Relaxed structures from a DFT study of interstitial H in amorphous In-Zn oxide (In:Zn = 1:3)

They can include metastable forms and reference structures, such as a clean host or a free molecule. Learned potentials proposed many of the starting structures, and made any amorphous part.

A periodic cell (HIn18O81Zn54, charge -1), relaxed in HSE06:
154
Lattice="12.4634 0 0 0 12.4634 0 0 0 12.4634" pbc="T T T"
Zn 7.52 10.889 0.002
O 10.477 3.376 0.081
O 10.641 6.714 0.169
Zn 7.763 7.911 0.314
O 3.336 3.671 0.37
Zn 4.328 2.047 0.839
Zn 7.224 4.875 0.801
Zn 11.162 4.963 0.91
In 10.496 9.087 0.911
Zn 4.047 5.383 0.976
O 6.136 11.835 0.985
O 0.704 1.944 1.11
O 4.773 8.786 1.235
Zn 0.708 10.44 1.242
Zn 9.982 12.155 1.245
Zn 8.974 2.811 1.264
Zn 1.615 3.857 1.296
Zn 2.819 8.183 1.253
O 0.076 8.457 1.367
In 4.287 10.982 1.379
O 8.895 10.504 1.458
O 3.264 0.491 1.568
O 2.559 6.381 1.76
O 5.728 5.614 1.939
O 2.427 9.99 1.919
Zn 6.721 0.872 2.006
O 8.751 1.062 2.024
O 5.741 2.5 1.969
O 11.55 11.148 1.991
O 8.648 4.527 2.086
O 7.789 7.605 2.22
O 11.39 5.7 2.751
In 5.746 7.645 2.782
In 9.296 6.258 2.926
O 10.18 8.313 2.907
Zn 0.344 1.694 3.021
Zn 5.551 4.031 3.078
O 1.345 3.412 3.25
In 12.163 7.749 3.406
In 8.542 9.539 3.423
Zn 3.071 0.511 3.606
O 6.488 9.535 3.645
O 4.075 11.292 3.629
Zn 2.943 6.416 3.669
O 11.054 1.131 3.894
O 6.753 0.579 4.041
Zn 0.222 4.804 3.964
O 3.848 8.186 4.05
In 11.625 11.48 4.04
In 8.859 0.746 4.108
O 3.903 4.782 4.064
In 2.605 9.861 4.083
O 1.175 0.282 4.18
O 0.465 9.647 4.208
Zn 5.9 11.325 4.259
O 1.172 6.534 4.405
O 9.38 11.222 4.502
Zn 2.764 3.35 4.717
O 6.258 3.728 4.881
O 8.791 5.646 4.916
O 6.083 6.958 4.853
O 3.73 1.613 5.157
Zn 5.761 1.852 5.154
O 11.33 7.294 5.342
Zn 5.428 8.811 5.332
O 11.603 4.042 5.425
Zn 5.167 5.338 5.426
Zn 10.88 2.244 5.524
Zn 8.044 3.93 5.509
O 8.945 2.179 5.631
Zn 10.535 5.559 5.746
O 8.725 8.768 5.708
Zn 7.743 7.066 5.829
Zn 0.776 0.556 6.078
O 6.209 10.696 6.051
Zn 0.659 6.985 6.232
Zn 0.423 9.906 6.218
O 11.871 11.536 6.154
O 1.933 3.937 6.332
O 2.385 10.064 6.26
In 8.195 10.569 6.705
Zn 0.2 3.552 7.029
In 10.333 8.189 7.05
O 5.883 1.716 7.122
O 11.963 1.723 7.104
O 4.782 8.618 7.18
O 4.709 5.275 7.341
In 3.841 1.177 7.399
Zn 2.919 8.493 7.361
O 12.377 8.538 7.409
O 7.79 3.845 7.549
O 10.341 6.162 7.588
O 1.831 0.472 7.724
Zn 8.335 1.897 7.691
O 2.006 6.823 7.652
O 7.402 6.84 7.73
Zn 10.696 11.904 7.683
O 8.718 12.428 7.657
Zn 5.346 10.435 7.789
Zn 5.461 6.967 7.926
In 2.652 4.795 8.034
O 9.965 10.029 7.991
Zn 2.398 11.108 8.049
In 5.756 3.58 8.09
Zn 8.623 5.46 8.356
O 3.719 2.901 8.548
O 4.193 11.801 8.51
O 7.115 10.134 8.573
O 0.369 4.292 8.79
Zn 0.34 1.271 8.946
Zn 0.837 8.077 9.035
Zn 11.427 5.589 9.143
O 2.114 9.544 9.126
Zn 7.324 8.335 9.344
Zn 7.515 11.901 9.328
O 11.442 12.363 9.431
O 8.77 2.044 9.729
O 9.164 7.898 9.71
O 5.604 7.505 9.795
O 9.701 5.04 9.945
O 2.721 4.828 10.149
In 9.802 9.763 10.104
O 6.298 0.563 10.208
O 5.778 3.901 10.177
O 12.425 6.905 10.164
Zn 9.769 0.592 10.439
Zn 4.625 12.212 10.524
Zn 3.868 3.21 10.604
Zn 0.938 4.027 10.664
O 0.759 2.008 10.75
Zn 6.895 2.224 10.807
Zn 5.996 5.763 10.781
O 8.731 11.385 10.827
Zn 9.236 3.534 10.971
Zn 2.863 6.447 11.033
Zn 2.278 9.968 11.016
Zn 9.43 6.576 11.123
Zn 11.944 11.565 11.181
O 3.774 1.363 11.375
O 11.359 9.743 11.467
O 4.088 10.548 11.541
In 5.031 8.595 11.577
O 6.955 9.233 11.621
O 2.143 8.082 11.748
O 7.576 6.192 11.851
O 4.552 6.509 11.908
O 1.257 11.398 11.958
O 10.788 0.421 12.111
Zn 11.79 2.065 12.207
O 7.7 3.199 12.225
In 0.215 7.101 12.193
H 9.199 8.572 12.177
In 1.976 0.88 12.305
O 0.565 4.939 12.414

A periodic cell (HIn18O81Zn54, charge +1), relaxed in r2SCAN:
154
Lattice="12.4634 0 0 0 12.4634 0 0 0 12.4634" pbc="T T T"
O 10.518 3.482 0.015
Zn 7.586 10.97 0.016
O 10.479 6.961 0.21
O 3.299 3.7 0.35
Zn 7.494 7.45 0.604
Zn 4.34 2.104 0.815
Zn 7.106 4.535 0.867
Zn 11.165 5.071 0.864
Zn 4.072 5.389 0.944
O 6.179 11.888 0.938
In 10.544 9.089 0.978
O 0.691 2.003 1.08
Zn 9.121 2.793 1.245
Zn 2.803 8.184 1.222
O 4.797 8.779 1.194
Zn 0.748 10.464 1.242
Zn 9.994 12.135 1.228
Zn 1.587 3.958 1.28
O 0.147 8.463 1.357
O 8.932 10.409 1.394
In 4.328 11.004 1.358
O 3.308 0.552 1.555
O 2.577 6.373 1.734
O 5.859 2.72 1.768
Zn 6.727 0.997 1.896
O 5.731 5.657 1.932
O 2.466 10.002 1.878
O 8.768 1.04 1.958
O 11.553 11.128 1.953
O 8.658 4.469 2.091
O 7.796 7.568 2.425
O 11.424 5.697 2.698
In 5.66 7.664 2.857
O 10.217 8.311 2.944
Zn 0.331 1.73 2.992
In 9.338 6.188 2.983
Zn 5.496 4.069 3.1
O 1.335 3.44 3.225
In 12.219 7.734 3.384
In 8.519 9.495 3.433
Zn 3.055 0.548 3.574
Zn 2.952 6.413 3.644
O 6.444 9.573 3.629
O 4.079 11.337 3.585
O 6.702 0.662 3.925
O 11.034 1.136 3.853
Zn 0.198 4.794 3.985
In 11.632 11.49 4.01
In 8.825 0.77 4.059
O 3.886 4.782 4.081
O 3.834 8.19 4.056
In 2.624 9.896 4.059
O 1.155 0.302 4.153
O 0.478 9.657 4.183
Zn 5.901 11.387 4.208
O 1.199 6.5 4.396
O 9.317 11.232 4.509
Zn 2.721 3.355 4.712
O 6.231 3.738 4.874
O 6.035 6.973 4.91
O 8.797 5.615 4.962
O 3.698 1.632 5.128
Zn 5.73 1.859 5.137
O 11.348 7.178 5.283
O 11.592 4.008 5.442
Zn 5.442 8.866 5.365
Zn 10.871 2.212 5.508
Zn 8.024 3.903 5.482
Zn 5.139 5.338 5.464
O 8.931 2.167 5.623
O 8.682 8.769 5.633
Zn 7.73 7.05 5.793
Zn 10.522 5.492 5.853
O 6.175 10.761 6.013
Zn 0.765 0.579 6.05
O 11.866 11.535 6.126
Zn 0.712 6.962 6.209
Zn 0.489 9.953 6.192
O 2.441 10.091 6.242
O 1.888 3.911 6.341
In 8.199 10.641 6.59
In 10.398 8.242 6.832
O 5.858 1.688 7.085
O 11.897 1.677 7.138
Zn 0.169 3.506 7.076
O 4.82 8.644 7.22
Zn 2.946 8.507 7.338
O 12.427 8.534 7.31
In 3.802 1.181 7.37
O 4.707 5.272 7.377
O 7.781 3.835 7.53
O 10.258 6.281 7.615
Zn 10.705 11.952 7.63
O 8.753 12.439 7.634
O 1.783 0.467 7.711
Zn 8.394 1.912 7.669
O 2.027 6.84 7.673
O 7.395 6.842 7.706
Zn 5.335 10.507 7.768
O 9.961 9.984 7.918
In 2.637 4.791 8.035
Zn 5.404 6.958 7.968
Zn 2.368 11.116 8.049
In 5.749 3.533 8.096
Zn 8.588 5.422 8.322
O 7.129 10.184 8.494
O 4.157 11.817 8.511
O 3.696 2.897 8.553
O 0.314 4.375 8.783
Zn 0.306 1.195 8.956
Zn 0.843 8.086 8.982
Zn 7.384 8.341 8.97
Zn 11.383 5.66 9.119
O 2.119 9.544 9.106
Zn 7.538 11.936 9.267
O 11.4 12.231 9.453
O 8.825 2.056 9.671
O 5.75 7.55 9.815
O 9.648 5.119 9.942
In 9.931 9.881 9.994
O 6.291 0.584 10.105
O 12.186 7.118 10.101
O 5.782 3.874 10.191
O 2.68 4.82 10.16
O 8.794 8.207 10.278
Zn 9.75 0.601 10.451
Zn 4.622 12.241 10.479
Zn 3.849 3.219 10.596
Zn 0.884 4.033 10.641
O 0.729 2.008 10.709
Zn 6.903 2.188 10.787
Zn 5.996 5.732 10.752
O 8.688 11.378 10.825
Zn 9.24 3.548 10.918
Zn 2.333 9.988 10.982
Zn 2.822 6.426 11.059
Zn 9.317 6.562 11.166
H 7.764 8.788 11.231
Zn 11.967 11.571 11.252
O 3.794 1.375 11.361
In 5.058 8.582 11.539
O 11.295 9.74 11.544
O 4.173 10.541 11.497
O 2.141 8.098 11.705
O 7.54 5.974 11.931
O 4.557 6.503 11.855
O 1.297 11.398 11.946
O 7.118 9.055 11.98
O 10.788 0.446 12.105
In 0.154 7.225 12.101
Zn 11.78 2.107 12.173
O 7.798 3.049 12.195
In 1.983 0.922 12.297
O 0.519 5.061 12.345

A periodic cell (HIn18O81Zn54, charge +1), relaxed in HSE06:
154
Lattice="12.4634 0 0 0 12.4634 0 0 0 12.4634" pbc="T T T"
O 10.527 3.47 0.011
Zn 7.581 10.955 0.034
O 10.477 6.968 0.201
O 3.309 3.709 0.36
Zn 7.472 7.448 0.618
Zn 4.325 2.104 0.825
Zn 7.13 4.544 0.866
Zn 11.148 5.075 0.86
Zn 4.086 5.399 0.954
In 10.543 9.082 0.976
O 6.173 11.87 0.964
O 0.71 1.993 1.079
Zn 9.118 2.786 1.233
Zn 2.82 8.18 1.206
O 4.811 8.773 1.197
Zn 0.749 10.452 1.247
Zn 10.005 12.134 1.24
Zn 1.594 3.957 1.274
O 0.129 8.457 1.352
O 8.947 10.399 1.392
In 4.325 10.997 1.361
O 3.308 0.535 1.549
O 2.586 6.377 1.728
O 5.849 2.697 1.783
Zn 6.732 0.984 1.921
O 5.745 5.665 1.94
O 2.475 9.993 1.876
O 8.776 1.039 1.98
O 11.564 11.136 1.972
O 8.689 4.483 2.069
O 7.801 7.563 2.433
O 11.406 5.712 2.697
In 5.673 7.671 2.871
O 10.211 8.314 2.938
Zn 0.338 1.734 2.992
In 9.332 6.19 2.987
Zn 5.503 4.069 3.096
O 1.323 3.45 3.226
In 12.204 7.743 3.382
In 8.533 9.501 3.433
Zn 3.055 0.528 3.584
Zn 2.942 6.408 3.636
O 6.469 9.568 3.624
O 4.077 11.319 3.587
O 6.717 0.649 3.949
O 11.037 1.136 3.863
Zn 0.184 4.807 3.976
O 3.845 8.188 4.048
In 2.631 9.877 4.049
In 11.644 11.505 4.012
In 8.834 0.761 4.071
O 3.89 4.787 4.078
O 1.153 0.305 4.154
O 0.492 9.658 4.164
Zn 5.907 11.373 4.204
O 1.187 6.521 4.379
O 9.323 11.23 4.499
Zn 2.718 3.37 4.718
O 6.23 3.736 4.872
O 6.041 6.981 4.917
O 8.791 5.614 4.955
O 3.692 1.635 5.132
Zn 5.727 1.858 5.141
O 11.346 7.196 5.28
O 11.586 4.028 5.443
Zn 5.437 8.861 5.371
Zn 10.875 2.229 5.506
Zn 8.018 3.896 5.487
Zn 5.143 5.34 5.456
O 8.937 2.162 5.62
O 8.7 8.778 5.649
Zn 10.515 5.515 5.84
Zn 7.739 7.058 5.796
O 6.188 10.738 6.006
Zn 0.761 0.577 6.056
O 11.865 11.529 6.121
Zn 0.719 6.963 6.2
Zn 0.495 9.95 6.165
O 2.442 10.088 6.229
O 1.89 3.952 6.342
In 8.195 10.627 6.602
In 10.407 8.245 6.837
O 5.842 1.7 7.091
O 11.92 1.7 7.124
Zn 0.173 3.532 7.071
O 4.808 8.643 7.225
O 12.429 8.54 7.292
In 3.799 1.192 7.369
O 4.709 5.274 7.374
Zn 2.936 8.521 7.358
O 7.774 3.831 7.531
O 10.256 6.293 7.609
Zn 10.707 11.91 7.642
O 8.755 12.419 7.626
O 1.796 0.472 7.706
Zn 8.406 1.906 7.669
O 2.025 6.844 7.672
O 7.394 6.847 7.708
Zn 5.337 10.505 7.756
O 9.962 9.961 7.947
In 2.644 4.805 8.032
Zn 5.409 6.962 7.962
Zn 2.387 11.121 8.033
In 5.743 3.541 8.084
Zn 8.59 5.421 8.311
O 3.694 2.908 8.533
O 7.128 10.182 8.489
O 4.168 11.829 8.495
O 0.294 4.385 8.786
Zn 0.308 1.199 8.949
Zn 0.827 8.097 8.971
Zn 7.37 8.34 8.98
Zn 11.372 5.675 9.125
O 2.104 9.56 9.103
Zn 7.536 11.929 9.272
O 11.409 12.24 9.448
O 8.831 2.045 9.671
O 5.734 7.552 9.819
O 9.636 5.122 9.941
In 9.906 9.868 10.013
O 6.3 0.569 10.133
O 2.676 4.817 10.146
O 12.18 7.135 10.106
O 5.78 3.875 10.17
O 8.773 8.21 10.293
Zn 9.758 0.585 10.449
Zn 4.62 12.246 10.474
Zn 3.845 3.209 10.575
Zn 0.883 4.03 10.63
O 0.731 2.007 10.712
Zn 6.911 2.198 10.767
Zn 5.988 5.733 10.755
O 8.687 11.373 10.826
Zn 9.252 3.541 10.916
Zn 2.33 9.977 10.985
Zn 2.82 6.408 11.077
Zn 9.303 6.559 11.166
H 7.756 8.776 11.244
Zn 11.96 11.568 11.25
O 3.774 1.373 11.357
In 5.062 8.581 11.544
O 11.268 9.751 11.547
O 4.174 10.521 11.492
O 2.123 8.086 11.702
O 7.529 5.981 11.935
O 4.553 6.514 11.857
O 1.292 11.398 11.947
O 7.11 9.047 11.985
O 10.787 0.444 12.109
In 0.144 7.221 12.1
Zn 11.792 2.095 12.183
O 7.799 3.05 12.191
In 1.984 0.909 12.298
O 0.512 5.072 12.342

A periodic cell (HIn18O81Zn54, charge +1), relaxed in r2SCAN:
154
Lattice="12.4634 0 0 0 12.4634 0 0 0 12.4634" pbc="T T T"
O 10.487 3.439 0.057
O 10.467 6.973 0.149
O 3.291 3.68 0.349
Zn 7.586 7.77 0.435
Zn 4.312 2.07 0.824
Zn 7.186 4.76 0.837
Zn 11.14 5.055 0.84
Zn 4.058 5.352 0.991
In 10.558 9.091 0.956
O 6.167 11.841 0.966
O 0.674 1.988 1.081
Zn 9.948 12.104 1.196
Zn 9.034 2.789 1.261
Zn 1.575 3.928 1.27
Zn 2.739 8.169 1.294
O 0.152 8.453 1.347
O 4.74 8.762 1.277
O 8.896 10.36 1.329
Zn 0.737 10.482 1.254
In 4.302 10.997 1.377
O 3.264 0.515 1.557
O 2.559 6.347 1.764
Zn 6.703 0.923 1.946
O 5.778 2.586 1.87
O 2.434 10.001 1.917
O 11.513 11.094 1.942
O 8.747 1.017 1.952
O 5.736 5.611 1.951
O 8.661 4.489 2.096
O 7.802 7.587 2.288
O 11.435 5.711 2.666
In 5.701 7.623 2.836
In 9.343 6.226 2.927
O 10.216 8.305 2.93
Zn 0.342 1.712 2.992
Zn 5.52 4.019 3.098
O 1.361 3.417 3.22
In 12.223 7.737 3.388
In 8.527 9.497 3.407
Zn 3.07 0.536 3.584
O 4.092 11.322 3.607
Zn 2.969 6.402 3.674
O 6.466 9.529 3.652
O 11.048 1.116 3.846
Zn 0.223 4.791 3.934
O 6.734 0.609 3.98
In 11.634 11.469 4.006
O 1.173 0.29 4.15
In 8.851 0.737 4.054
O 3.913 4.776 4.089
O 3.853 8.172 4.09
In 2.635 9.881 4.086
O 0.481 9.648 4.196
Zn 5.912 11.345 4.231
O 1.2 6.495 4.395
O 9.358 11.196 4.472
Zn 2.751 3.341 4.703
O 6.244 3.716 4.887
O 8.831 5.603 4.915
O 6.076 6.94 4.908
O 3.728 1.615 5.148
Zn 5.761 1.834 5.155
O 11.357 7.206 5.291
Zn 8.056 3.888 5.415
O 11.633 3.993 5.398
Zn 5.456 8.83 5.358
Zn 10.89 2.205 5.496
Zn 5.154 5.319 5.477
O 8.951 2.158 5.593
Zn 7.781 7.03 5.737
O 8.7 8.736 5.671
Zn 10.569 5.488 5.781
Zn 0.79 0.57 6.045
O 6.207 10.734 6.036
O 11.889 11.542 6.12
Zn 0.721 6.96 6.209
Zn 0.478 9.943 6.21
O 1.946 3.926 6.333
O 2.438 10.081 6.261
In 8.204 10.587 6.653
In 10.407 8.207 6.895
Zn 0.219 3.507 7.032
O 5.907 1.683 7.122
O 11.926 1.687 7.116
O 4.85 8.64 7.214
Zn 2.978 8.494 7.326
O 12.435 8.522 7.338
In 3.826 1.183 7.381
O 4.781 5.329 7.405
O 7.79 3.8 7.484
Zn 8.316 1.874 7.625
O 10.317 6.192 7.584
Zn 10.717 11.974 7.614
O 8.745 12.438 7.623
O 1.804 0.472 7.712
O 7.506 6.727 7.722
O 2.05 6.839 7.658
Zn 5.331 10.503 7.771
O 9.998 10.03 7.864
In 2.675 4.806 8.036
Zn 5.506 7.023 8.02
In 5.763 3.554 8.104
Zn 2.38 11.12 8.061
Zn 8.754 5.202 8.315
H 8.019 7.363 8.273
O 3.727 2.91 8.547
O 4.174 11.825 8.529
O 7.099 10.231 8.569
O 0.371 4.342 8.757
Zn 0.318 1.216 8.946
Zn 0.89 8.082 8.987
Zn 11.454 5.634 9.113
O 2.141 9.55 9.118
Zn 7.529 12.015 9.267
O 11.412 12.27 9.43
O 8.771 2.049 9.691
O 8.954 7.993 9.724
Zn 7.18 8.793 9.828
O 5.668 7.559 9.857
In 9.895 9.812 9.939
O 9.742 5.058 9.968
O 12.276 7.067 10.101
O 6.299 0.57 10.235
O 5.786 3.901 10.195
O 2.691 4.809 10.163
Zn 9.751 0.594 10.417
Zn 4.613 12.225 10.514
Zn 3.855 3.217 10.612
Zn 0.898 4.012 10.634
O 0.714 2.003 10.717
Zn 6.875 2.224 10.839
Zn 6 5.748 10.79
O 8.711 11.347 10.774
Zn 9.242 3.519 10.953
Zn 2.289 9.992 10.995
Zn 2.82 6.395 11.091
Zn 9.331 6.615 11.054
Zn 11.921 11.541 11.214
O 3.767 1.369 11.361
O 11.262 9.701 11.488
O 4.106 10.554 11.549
In 4.921 8.556 11.647
O 2.179 8.091 11.731
O 6.968 9.167 11.774
O 7.572 6.143 11.893
O 4.548 6.458 11.906
O 1.241 11.387 11.95
O 10.763 0.421 12.09
In 0.164 7.199 12.107
Zn 11.755 2.078 12.184
O 7.738 3.171 12.222
In 1.957 0.903 12.292
O 0.507 5.036 12.342
Zn 7.526 10.953 12.399

A periodic cell (HIn18O81Zn54, charge +1), relaxed in HSE06:
154
Lattice="12.4634 0 0 0 12.4634 0 0 0 12.4634" pbc="T T T"
O 10.498 3.427 0.041
O 10.461 6.988 0.142
O 3.302 3.688 0.36
Zn 7.584 7.764 0.443
Zn 4.291 2.067 0.841
Zn 7.219 4.779 0.836
Zn 11.11 5.057 0.841
Zn 4.078 5.357 1.005
In 10.567 9.094 0.956
O 6.162 11.821 0.995
O 0.694 1.984 1.077
Zn 9.036 2.786 1.242
Zn 9.959 12.106 1.207
Zn 1.581 3.935 1.265
Zn 2.753 8.16 1.279
O 0.14 8.446 1.341
O 4.754 8.753 1.283
O 8.911 10.351 1.319
Zn 0.745 10.471 1.253
In 4.299 10.988 1.381
O 3.259 0.493 1.552
O 2.57 6.343 1.762
O 5.76 2.555 1.897
O 2.445 9.987 1.917
O 11.528 11.097 1.947
Zn 6.708 0.907 1.972
O 8.754 1.022 1.97
O 8.728 4.523 2.048
O 5.758 5.614 1.962
O 7.809 7.587 2.294
O 11.426 5.732 2.666
In 5.719 7.628 2.846
In 9.346 6.242 2.937
O 10.213 8.313 2.924
Zn 0.351 1.719 2.992
Zn 5.525 4.015 3.097
O 1.352 3.431 3.222
In 12.213 7.748 3.383
In 8.541 9.514 3.395
Zn 3.07 0.513 3.597
O 6.494 9.524 3.649
O 4.093 11.303 3.611
Zn 2.963 6.399 3.669
O 11.055 1.124 3.849
Zn 0.212 4.807 3.929
O 6.753 0.594 4.006
In 11.638 11.483 3.999
O 1.169 0.293 4.148
In 8.864 0.731 4.062
O 3.918 4.78 4.091
O 3.866 8.17 4.08
In 2.642 9.862 4.077
O 0.494 9.652 4.174
Zn 5.92 11.331 4.232
O 1.192 6.519 4.382
O 9.394 11.2 4.415
Zn 2.748 3.355 4.711
O 6.247 3.714 4.887
O 8.824 5.604 4.907
O 6.086 6.95 4.914
O 3.724 1.617 5.154
Zn 5.76 1.832 5.16
O 11.354 7.222 5.282
Zn 8.053 3.881 5.429
O 11.628 4.016 5.403
Zn 5.448 8.824 5.36
Zn 10.895 2.224 5.49
Zn 5.164 5.322 5.471
O 8.957 2.151 5.592
Zn 7.793 7.042 5.738
O 8.713 8.753 5.69
Zn 10.561 5.511 5.772
Zn 0.779 0.566 6.048
O 6.214 10.707 6.036
O 11.88 11.537 6.112
Zn 0.727 6.965 6.2
Zn 0.484 9.944 6.18
O 2.439 10.077 6.247
O 1.947 3.962 6.338
In 8.181 10.555 6.703
In 10.419 8.215 6.886
Zn 0.222 3.53 7.03
O 5.891 1.694 7.13
O 11.944 1.709 7.102
O 4.835 8.636 7.217
Zn 2.965 8.508 7.35
O 12.437 8.529 7.315
In 3.82 1.195 7.38
O 4.784 5.328 7.404
O 7.784 3.797 7.49
Zn 8.322 1.864 7.627
O 10.31 6.213 7.577
Zn 10.711 11.934 7.621
O 8.735 12.412 7.62
O 1.813 0.476 7.703
O 7.51 6.745 7.727
O 2.044 6.842 7.662
Zn 5.32 10.498 7.763
O 9.99 10.006 7.891
In 2.679 4.819 8.036
Zn 5.508 7.028 8.019
Zn 2.393 11.126 8.044
In 5.757 3.559 8.095
Zn 8.75 5.211 8.304
H 8.027 7.364 8.285
O 3.724 2.919 8.529
O 4.178 11.839 8.517
O 7.077 10.226 8.584
O 0.354 4.356 8.76
Zn 0.318 1.216 8.937
Zn 0.87 8.089 8.975
Zn 11.442 5.649 9.113
O 2.123 9.562 9.113
Zn 7.521 12.005 9.284
O 11.418 12.273 9.422
O 8.771 2.031 9.691
O 8.932 7.995 9.733
Zn 7.161 8.782 9.838
O 5.642 7.558 9.862
O 9.73 5.056 9.959
In 9.878 9.793 9.958
O 12.257 7.087 10.104
O 5.784 3.898 10.178
O 2.687 4.804 10.153
O 6.303 0.555 10.273
Zn 9.758 0.572 10.412
Zn 4.606 12.229 10.513
Zn 3.851 3.208 10.595
Zn 0.894 4.009 10.625
O 0.717 2 10.716
Zn 6.881 2.231 10.824
Zn 5.989 5.748 10.791
O 8.713 11.333 10.771
Zn 9.249 3.508 10.945
Zn 9.325 6.608 11.049
Zn 2.29 9.977 10.997
Zn 2.818 6.373 11.114
Zn 11.918 11.54 11.211
O 3.747 1.368 11.36
O 11.244 9.71 11.488
O 4.106 10.532 11.551
O 2.156 8.075 11.73
In 4.927 8.551 11.66
O 6.957 9.159 11.782
O 7.563 6.151 11.885
O 4.545 6.466 11.914
O 1.24 11.387 11.946
O 10.762 0.418 12.091
In 0.149 7.193 12.105
Zn 11.768 2.065 12.19
O 7.738 3.176 12.219
In 1.956 0.891 12.292
O 0.495 5.048 12.34
Zn 7.518 10.938 12.412

A periodic cell (HIn18O81Zn54, charge +1), relaxed in r2SCAN:
154
Lattice="12.4634 0 0 0 12.4634 0 0 0 12.4634" pbc="T T T"
O 0.425 4.839 0.024
In 0.645 6.908 0.064
O 10.086 7.096 0.253
Zn 8.09 7.608 0.308
O 3.261 3.675 0.407
Zn 4.338 2.08 0.809
Zn 7.084 4.607 0.894
Zn 10.855 5.068 0.879
Zn 3.983 5.392 0.921
O 6.197 11.86 0.919
In 10.58 9.136 0.962
O 0.688 1.851 1.129
Zn 9.059 2.761 1.199
Zn 3.005 8.258 1.225
O 4.899 8.843 1.204
Zn 9.986 12.13 1.232
Zn 1.537 3.735 1.323
Zn 0.767 10.44 1.255
O 0.107 8.429 1.375
O 8.926 10.429 1.418
In 4.356 11.021 1.411
O 3.32 0.52 1.576
O 2.423 6.469 1.604
O 5.849 2.66 1.796
Zn 6.722 0.939 1.918
O 8.839 4.61 1.85
O 5.673 5.591 1.918
O 2.484 10.011 1.906
O 8.758 1.048 1.98
O 11.563 11.089 1.968
O 7.803 7.585 2.227
O 11.403 5.772 2.665
In 5.764 7.627 2.778
Zn 0.3 1.653 3.04
In 9.297 6.284 2.981
O 10.197 8.351 2.972
Zn 5.396 4.012 3.082
O 1.272 3.385 3.263
In 8.514 9.51 3.439
In 12.151 7.764 3.494
Zn 3.048 0.515 3.597
Zn 2.857 6.428 3.586
O 6.454 9.537 3.67
O 4.076 11.301 3.655
O 6.69 0.623 3.947
O 11.018 1.085 3.881
Zn 0.158 4.806 3.94
O 3.826 8.146 3.934
O 3.807 4.796 4.024
In 11.624 11.441 4.045
In 8.814 0.757 4.085
In 2.604 9.857 4.118
O 1.161 0.245 4.171
O 0.461 9.633 4.247
Zn 5.895 11.354 4.292
O 1.146 6.502 4.444
O 9.304 11.22 4.531
Zn 2.687 3.343 4.721
O 6.189 3.744 4.852
O 8.777 5.616 4.924
O 6.052 6.943 4.865
O 3.673 1.631 5.127
Zn 5.699 1.856 5.11
Zn 5.43 8.812 5.338
O 11.581 4.014 5.412
Zn 5.082 5.347 5.41
O 11.313 7.268 5.437
Zn 10.864 2.22 5.497
Zn 7.977 3.93 5.496
O 8.921 2.211 5.593
O 8.707 8.721 5.734
Zn 10.515 5.524 5.798
Zn 7.722 7.048 5.822
Zn 0.785 0.525 6.072
O 6.212 10.713 6.076
O 11.889 11.515 6.146
O 1.874 3.957 6.333
Zn 0.628 6.947 6.313
Zn 0.367 9.843 6.303
O 2.344 9.99 6.295
In 8.245 10.628 6.615
Zn 0.168 3.499 7.035
O 5.831 1.692 7.052
O 11.909 1.667 7.114
In 10.266 8.159 7.196
O 4.764 8.603 7.179
O 4.681 5.263 7.339
In 3.821 1.121 7.401
O 7.769 3.857 7.547
Zn 2.891 8.455 7.458
O 12.322 8.497 7.547
O 8.701 0.053 7.623
Zn 10.716 12.054 7.628
O 1.801 0.433 7.739
Zn 8.397 1.964 7.658
O 10.348 6.046 7.656
O 7.404 6.806 7.737
O 1.938 6.798 7.784
Zn 5.384 10.404 7.822
Zn 5.445 6.946 7.902
O 9.983 10.178 7.854
In 5.725 3.526 8.067
In 2.629 4.767 8.05
Zn 2.357 11.056 8.063
Zn 8.611 5.42 8.413
O 3.666 2.872 8.55
O 4.166 11.731 8.514
O 7.191 10.153 8.607
O 0.365 4.21 8.844
Zn 0.351 1.233 8.978
O 2.074 9.481 9.149
Zn 11.431 5.44 9.163
Zn 0.733 8.025 9.2
Zn 7.409 8.264 9.195
Zn 7.438 12.065 9.188
O 9.348 8.062 9.429
O 11.405 12.352 9.454
O 8.834 2.129 9.676
O 5.682 7.521 9.785
O 6.173 0.757 9.945
In 9.57 10.05 9.927
O 9.618 5.265 10.128
O 5.735 3.881 10.16
O 2.723 4.856 10.191
O 12.256 6.894 10.442
Zn 9.78 0.684 10.465
Zn 4.652 12.224 10.491
Zn 3.841 3.156 10.566
Zn 0.969 3.996 10.73
Zn 5.869 5.714 10.694
O 0.795 1.982 10.768
Zn 6.905 2.23 10.788
Zn 10.28 7.109 10.804
O 8.548 11.601 10.813
Zn 9.294 3.559 10.915
Zn 3.032 6.558 10.87
Zn 2.414 9.969 10.993
Zn 11.911 11.479 11.176
H 8.257 5.668 11.319
O 3.786 1.35 11.39
O 11.012 9.764 11.431
O 4.237 10.538 11.502
In 5.319 8.634 11.593
O 2.243 8.096 11.702
O 7.373 9.04 11.679
O 7.474 5.978 11.821
O 4.618 6.559 11.929
O 1.251 11.315 11.922
O 10.802 0.396 12.113
Zn 11.807 2.045 12.201
O 7.753 3.139 12.184
In 1.981 0.816 12.305
O 10.509 3.385 12.458
Zn 7.572 10.857 12.46
